Relaxed structures: P63mc CdSe(11-20) on Fm-3m PbTe(100)

2 cells of CdSe(11-20) on 5 of PbTe(100), with [1-10-1] along [01-3]; the film is strained by +3.2% and −2.9% in the plane and +0.2% along its normal. The learned potential PET-MAD placed the film on the substrate, for up to three pairs of terminations. DFT then relaxed up to 6 Å on each side of the interface, with the rest of the substrate held and the rest of the film rigid, and the same atoms of each slab alone.

The interface (44 Cd, 35 Pb, 44 Se and 35 Te atoms), relaxed in r2SCAN+rVV10:
158
Lattice="4.6017 9.2034 0 -9.2034 4.6017 0 0 0 57.6" pbc="T T F"
Te -2.306 2.303 6.609
Te -6.907 6.905 6.609
Te -2.306 6.905 6.609
Te 2.296 6.905 6.609
Te -2.306 11.506 6.609
Pb -0.006 0.011 6.759
Pb -4.607 4.613 6.759
Pb -0.006 4.613 6.759
Pb -4.607 9.214 6.759
Pb -0.006 9.214 6.759
Pb -2.298 2.302 9.731
Pb -6.9 6.903 9.731
Pb -2.298 6.903 9.731
Pb 2.304 6.903 9.731
Pb -2.298 11.505 9.731
Te -4.602 4.597 9.831
Te 0 4.597 9.831
Te -4.602 9.199 9.831
Te 0 9.199 9.831
Te -4.602 13.801 9.831
Pb 0 0 13.124
Te -2.301 2.301 13.124
Pb -4.602 4.602 13.124
Pb 0 4.602 13.124
Te -6.902 6.902 13.124
Te -2.301 6.902 13.124
Te 2.301 6.902 13.124
Pb -4.602 9.203 13.124
Pb 0 9.203 13.124
Te -2.301 11.504 13.124
Te 0 0 16.378
Pb -2.301 2.301 16.378
Te -4.602 4.602 16.378
Te 0 4.602 16.378
Pb -6.902 6.902 16.378
Pb -2.301 6.902 16.378
Pb 2.301 6.902 16.378
Te -4.602 9.203 16.378
Te 0 9.203 16.378
Pb -2.301 11.504 16.378
Pb 0 0 19.632
Te -2.301 2.301 19.632
Pb -4.602 4.602 19.632
Pb 0 4.602 19.632
Te -6.902 6.902 19.632
Te -2.301 6.902 19.632
Te 2.301 6.902 19.632
Pb -4.602 9.203 19.632
Pb 0 9.203 19.632
Te -2.301 11.504 19.632
Te -9.148 4.606 22.907
Te -4.586 4.554 22.932
Te 0.037 4.593 22.949
Pb -6.836 6.891 22.941
Te -4.584 9.226 22.938
Te -0.02 9.206 22.919
Pb -2.295 11.511 22.88
Pb -2.261 2.253 22.989
Pb -2.314 6.874 22.979
Pb 2.319 6.953 22.97
Pb 0.044 4.579 26.015
Te 2.309 6.986 26.049
Te -2.221 2.25 26.089
Pb -4.495 4.451 26.095
Pb -9.135 4.662 26.127
Te -2.35 6.839 26.06
Te -6.792 6.905 26.093
Pb -0.076 9.073 26.066
Pb -4.667 9.25 26.063
Te -2.33 11.469 26.308
Se -6.434 9.687 29.125
Se -4.171 3.096 29.164
Se -8.189 5.288 29.168
Se -0.821 7.97 29.153
Cd -2.195 12.248 29.176
Cd -6.366 7.103 29.356
Cd 0.354 5.756 29.735
Cd 0.853 9.849 29.788
Se -4.428 6.695 31.211
Se -0.803 4.01 31.335
Cd -2.351 8.341 31.291
Cd -5.688 10.926 31.328
Se -3.06 10.9 31.306
Cd -3.47 4.233 31.409
Cd -0.038 1.42 31.457
Se 2.579 8.88 31.469
Se -4.25 2.822 33.516
Cd -0.001 5.262 33.535
Se -7.73 5.499 33.546
Cd -5.697 7.204 33.493
Se -0.937 7.765 33.483
Se -6.56 9.728 33.522
Cd -2.294 12.168 33.512
Cd 1.091 9.457 33.581
Cd 0.013 1.43 35.683
Se -0.814 3.974 35.68
Cd -3.452 4.11 35.68
Se -4.316 6.642 35.682
Cd -2.288 8.332 35.683
Se 2.586 8.943 35.682
Se -3.115 10.877 35.68
Cd -5.753 11.012 35.68
Se -4.266 2.824 37.849
Cd -0.001 5.26 37.849
Se -6.567 9.726 37.849
Cd -2.302 12.163 37.849
Se -7.768 5.491 37.852
Cd -5.739 7.182 37.852
Se -0.865 7.792 37.852
Cd 1.163 9.483 37.852
Cd 0.013 1.43 40.021
Se -0.814 3.974 40.019
Cd -3.452 4.11 40.019
Se -4.316 6.642 40.021
Cd -2.288 8.332 40.021
Se 2.586 8.943 40.021
Se -3.115 10.877 40.019
Cd -5.753 11.012 40.019
Se -4.266 2.824 42.188
Cd -0.001 5.26 42.188
Se -7.768 5.491 42.19
Cd -5.739 7.182 42.191
Se -0.865 7.792 42.19
Cd 1.163 9.483 42.191
Se -6.567 9.726 42.188
Cd -2.302 12.163 42.188
Cd 0.013 1.43 44.36
Se -0.814 3.974 44.357
Cd -3.452 4.11 44.357
Se -4.316 6.642 44.359
Cd -2.288 8.332 44.36
Se 2.586 8.943 44.359
Se -3.115 10.877 44.357
Cd -5.753 11.012 44.357
Se -4.256 2.857 46.545
Cd 0.004 5.296 46.48
Se -7.793 5.513 46.546
Cd -5.761 7.21 46.485
Se -0.89 7.814 46.546
Cd 1.142 9.511 46.485
Se -6.557 9.76 46.545
Cd -2.297 12.199 46.48
Se -0.79 4.024 48.668
Se -4.362 6.668 48.672
Se 2.541 8.969 48.672
Se -3.091 10.926 48.668
Cd -0.004 1.438 48.757
Cd -3.437 4.126 48.757
Cd -2.305 8.34 48.757
Cd -5.738 11.028 48.757
Cd -6.627 3.482 50.309
Cd 0.276 5.782 50.309
Cd -6.27 7.435 50.315
Cd 0.632 9.735 50.315
Se -4.194 2.995 51.001
Se -7.926 5.585 51
Se -1.024 7.886 51
Se -6.495 9.898 51.001

The strained slab of P63mc CdSe(11-20) alone (44 Cd and 44 Se atoms), relaxed in r2SCAN+rVV10:
88
Lattice="4.6017 9.2034 0 -9.2034 4.6017 0 0 0 35.84" pbc="T T F"
Se -4.168 2.979 6.939
Se -7.902 5.569 6.941
Se -1 7.87 6.941
Se -6.469 9.882 6.939
Cd -6.602 3.465 7.63
Cd 0.301 5.767 7.63
Cd -6.244 7.418 7.627
Cd 0.658 9.719 7.626
Cd 0.021 1.422 9.185
Cd -3.412 4.111 9.182
Cd -2.28 8.325 9.185
Cd -5.713 11.013 9.182
Se -0.766 4.009 9.272
Se -4.336 6.653 9.27
Se 2.566 8.954 9.27
Se -3.067 10.911 9.271
Se -4.231 2.841 11.393
Se -7.768 5.497 11.397
Se -0.866 7.798 11.397
Se -6.532 9.743 11.393
Cd 0.029 5.281 11.458
Cd -5.736 7.194 11.456
Cd 1.167 9.495 11.456
Cd -2.272 12.184 11.458
Cd 0.037 1.414 13.583
Se -0.79 3.959 13.581
Cd -3.428 4.094 13.581
Se -4.292 6.626 13.583
Cd -2.264 8.317 13.583
Se 2.61 8.927 13.583
Se -3.091 10.861 13.581
Cd -5.729 10.997 13.581
Cd 0.023 5.245 15.75
Cd -2.278 12.147 15.75
Se -4.242 2.808 15.75
Se -7.743 5.476 15.752
Cd -5.715 7.167 15.753
Se -0.841 7.777 15.752
Cd 1.188 9.467 15.753
Se -6.542 9.711 15.75
Cd 0.037 1.414 17.922
Se -0.79 3.959 17.919
Cd -3.428 4.094 17.919
Se -4.292 6.626 17.921
Cd -2.264 8.317 17.922
Se 2.61 8.927 17.921
Se -3.091 10.861 17.919
Cd -5.729 10.997 17.919
Se -4.242 2.808 20.088
Cd 0.023 5.245 20.088
Se -7.743 5.476 20.09
Cd -5.715 7.167 20.091
Se -0.841 7.777 20.09
Cd 1.188 9.467 20.091
Se -6.542 9.711 20.088
Cd -2.278 12.147 20.088
Cd 0.037 1.414 22.26
Se -0.79 3.959 22.258
Cd -3.428 4.094 22.258
Se -4.292 6.626 22.26
Cd -2.264 8.317 22.26
Se 2.61 8.927 22.26
Se -3.091 10.861 22.258
Cd -5.729 10.997 22.258
Se -4.232 2.842 24.445
Cd 0.028 5.281 24.38
Se -7.768 5.498 24.446
Cd -5.737 7.195 24.385
Se -0.866 7.799 24.446
Cd 1.166 9.496 24.385
Se -6.533 9.744 24.445
Cd -2.272 12.183 24.38
Se -0.766 4.008 26.568
Se -4.338 6.652 26.572
Se 2.565 8.953 26.572
Se -3.067 10.911 26.568
Cd 0.02 1.422 26.657
Cd -3.413 4.11 26.657
Cd -2.281 8.325 26.657
Cd -5.713 11.013 26.657
Cd -6.603 3.466 28.209
Cd 0.3 5.767 28.209
Cd -6.246 7.419 28.215
Cd 0.657 9.72 28.215
Se -4.17 2.98 28.901
Se -7.902 5.57 28.901
Se -1 7.871 28.901
Se -6.471 9.883 28.901
